Relaxed structures from a DFT study of N on O's site next to interstitial H in Si2N2O (Cmc21)

They can include metastable forms, forms that only their symmetry keeps from distorting, and reference structures, such as a clean host or a free molecule. Many lattices were held, and may come from another functional. Learned potentials proposed many of the starting structures, and made any amorphous part.

A supercell with the defect (1 H, 65 N, 31 O and 64 Si atoms, charge +1, net moment 1 μB), relaxed in HSE06:
161
Lattice="4.4423 8.2515 -9.7118 -4.4423 -8.2515 -9.7118 -13.327 -2.7505 0" pbc="T T T"
N -1.944 -0.677 -18.661
Si -11.755 -3.577 -16.987
Si -10.434 -0.849 -16.989
Si -7.295 -0.834 -16.989
Si -1.573 -0.83 -16.988
O -8.869 -1.167 -16.756
O -13.327 -3.889 -16.743
N -11.384 -2.062 -16.232
N -6.375 -2.071 -16.232
N -2.494 -2.07 -16.233
N -6.946 0.678 -16.231
N -1.947 0.686 -16.235
Si -10.456 -4.671 -14.558
Si -7.312 -4.669 -14.562
Si -11.755 -1.924 -14.555
Si -6.007 -1.924 -14.56
Si -2.867 -1.924 -14.562
Si -7.302 0.825 -14.556
Si -1.575 0.827 -14.558
Si -10.44 0.822 -14.531
O -8.884 -4.347 -14.317
O -4.437 -1.601 -14.311
O -8.875 1.152 -14.302
O -0.002 1.165 -14.333
N -10.827 -6.181 -13.804
N -11.384 -3.431 -13.804
N -6.385 -3.431 -13.805
N -2.494 -3.433 -13.807
N -10.83 -0.684 -13.799
N -6.933 -0.682 -13.805
N -1.942 -0.68 -13.808
N -6.385 2.07 -13.803
N -2.501 2.067 -13.801
Si -10.455 -6.329 -12.132
Si -7.311 -6.332 -12.138
Si -11.756 -3.58 -12.13
Si -6.013 -3.578 -12.137
Si -2.871 -3.579 -12.139
Si -10.457 -0.834 -12.123
Si -7.314 -0.825 -12.136
Si -1.569 -0.825 -12.137
Si -6.014 1.925 -12.13
Si -2.872 1.92 -12.126
Si -1.572 4.669 -12.127
Si 1.574 4.67 -12.126
O -8.882 -6.646 -11.885
O -13.328 -3.901 -11.888
O -4.442 -3.898 -11.878
O -8.883 -1.153 -11.889
O -4.443 1.6 -11.884
O 0.001 4.349 -11.897
N -15.276 -7.574 -11.383
N -11.373 -7.575 -11.378
N -10.837 -4.824 -11.376
N -6.936 -4.822 -11.381
N -11.382 -2.073 -11.373
N -6.387 -2.068 -11.381
N -2.496 -2.068 -11.383
N -10.829 0.678 -11.375
N -6.937 0.681 -11.377
N -1.947 0.679 -11.377
N -6.389 3.433 -11.376
N -2.497 3.43 -11.376
N 1.949 6.18 -11.378
Si -16.2 -10.174 -9.705
Si -14.874 -7.443 -9.727
Si -11.738 -7.432 -9.707
Si -6.015 -7.424 -9.705
Si -10.477 -4.674 -9.704
Si -7.341 -4.69 -9.726
Si -11.756 -1.921 -9.701
Si -6.021 -1.906 -9.718
Si -2.862 -1.907 -9.72
Si -10.455 0.825 -9.702
Si -7.311 0.839 -9.708
Si -1.573 0.839 -9.707
Si -6.014 3.584 -9.705
Si -2.871 3.584 -9.703
Si -1.565 6.325 -9.706
Si 1.578 6.327 -9.705
O -13.315 -7.119 -9.465
O -8.9 -4.358 -9.462
O -8.882 1.143 -9.459
O -0.002 1.151 -9.459
O -4.443 3.908 -9.462
O 0.006 6.65 -9.466
O -4.444 -7.073 -9.439
O -4.441 -1.66 -9.449
N -6.448 -3.414 -8.955
N -2.435 -3.414 -8.955
N -15.285 -8.922 -8.94
N -11.367 -8.934 -8.948
N -10.839 -6.181 -8.947
N -6.932 -6.173 -8.942
N -11.392 -3.432 -8.946
N -10.827 -0.684 -8.948
N -6.923 -0.669 -8.946
N -1.958 -0.671 -8.948
N -6.391 2.078 -8.948
N -2.499 2.074 -8.949
N -6.94 4.827 -8.947
N -1.941 4.82 -8.949
N 1.954 4.821 -8.948
H -4.441 -5.079 -7.634
Si -10.475 -6.328 -7.275
Si -7.335 -6.349 -7.277
N -4.44 -4.111 -7.288
Si -11.764 -3.578 -7.274
Si -6.137 -3.562 -7.286
Si -2.744 -3.564 -7.285
Si -10.452 -0.832 -7.276
Si -7.308 -0.81 -7.277
Si -1.579 -0.809 -7.277
Si -6.014 1.931 -7.276
Si -2.874 1.931 -7.277
Si -1.564 4.671 -7.277
Si 1.578 4.67 -7.277
O -8.901 -6.655 -7.036
O -13.341 -3.904 -7.033
O -8.873 -1.162 -7.038
O -4.444 1.606 -7.035
O 0.007 4.345 -7.035
N -15.239 -7.579 -6.507
N -10.843 -4.821 -6.518
N -6.967 -4.828 -6.509
N -11.38 -2.072 -6.521
N -6.365 -2.064 -6.521
N -2.518 -2.065 -6.52
N -10.821 0.678 -6.523
N -6.934 0.685 -6.517
N -1.957 0.684 -6.518
N -6.39 3.437 -6.519
N -2.494 3.434 -6.521
Si -11.757 -1.922 -4.85
Si -10.454 0.826 -4.85
Si -10.47 -4.671 -4.846
Si -7.33 -4.676 -4.823
Si -6.017 -1.921 -4.832
Si -2.866 -1.921 -4.831
Si -7.311 0.833 -4.844
Si -1.573 0.834 -4.848
O -8.896 -4.342 -4.603
O -4.441 -1.614 -4.609
O -8.883 1.147 -4.602
O -0.002 1.153 -4.612
N -11.389 -3.429 -4.091
N -6.388 -3.436 -4.095
N -2.495 -3.435 -4.093
N -10.831 -0.682 -4.096
N -6.94 -0.681 -4.093
N -1.944 -0.678 -4.091
N -2.498 2.072 -4.095
Si -11.756 -3.578 -2.418
Si -10.459 -0.834 -2.428
Si -7.312 -0.83 -2.418
Si -1.57 -0.828 -2.417
O -13.327 -3.898 -2.17
O -8.886 -1.148 -2.176
N -11.385 -2.067 -1.662
N -6.388 -2.073 -1.667
N -1.943 0.683 -1.663
